Relaxed structures: Fm-3m Au(110) on F-43m CdS(110)

2 cells of Au(110) on 1 of CdS(110), with [001] along [1-10]; the film is strained by +0.8% and +0.8% in the plane and −1.0% along its normal. The learned potential PET-MAD placed the film on the substrate, for up to three pairs of terminations. DFT then relaxed up to 6 Å on each side of the interface, with the rest of the substrate held and the rest of the film rigid, and the same atoms of each slab alone.

The interface (Au16Cd11S11), relaxed in r2SCAN+rVV10:
38
Lattice="4.1451 0 0 0 5.862 0 0 0 46.08" pbc="T T F"
S 2.08 1.59 6.667
Cd 0.007 0.443 7.316
Cd 2.078 2.965 8.764
S 0.005 4.418 8.933
S 2.076 1.511 10.905
Cd 0.003 0.048 10.999
Cd 2.072 2.931 13.009
S 0 4.396 13.009
Cd 0 0 15.082
S 2.072 1.466 15.082
Cd 2.072 2.931 17.154
S 0 4.396 17.154
Cd 0 0 19.227
S 2.072 1.466 19.227
Cd 2.072 2.931 21.299
S 0 4.396 21.299
S 2.067 1.45 23.34
Cd 4.14 5.855 23.395
Cd 2.062 3.01 25.327
S 4.135 4.425 25.494
S 2.056 1.395 27.276
Cd 4.127 5.761 27.704
Au 2.053 2.451 29.421
Au 2.054 5.255 29.575
Au 4.126 0.926 30.753
Au 4.126 3.87 30.788
Au 2.053 2.497 32.229
Au 2.052 5.432 32.384
Au 4.124 1.079 33.703
Au 4.124 3.958 33.714
Au 2.051 2.519 35.176
Au 2.051 5.45 35.176
Au 4.121 1.053 36.567
Au 4.121 3.984 36.567
Au 2.05 2.513 38.151
Au 2.05 5.444 38.151
Au 4.125 1.047 39.378
Au 4.125 3.978 39.378

The strained slab of Fm-3m Au(110) alone (Au16), relaxed in r2SCAN+rVV10:
16
Lattice="4.1451 0 0 0 5.862 0 0 0 23.04" pbc="T T F"
Au 2.066 2.533 6.581
Au 2.07 5.468 6.582
Au 4.137 1.07 7.812
Au 4.137 4.001 7.797
Au 2.054 2.537 9.39
Au 2.05 5.465 9.392
Au 4.123 1.07 10.777
Au 4.123 3.999 10.775
Au 2.048 2.534 12.257
Au 2.048 5.465 12.257
Au 4.118 1.069 13.647
Au 4.118 4 13.647
Au 2.047 2.529 15.232
Au 2.047 5.46 15.232
Au 4.122 1.062 16.459
Au 4.122 3.993 16.459
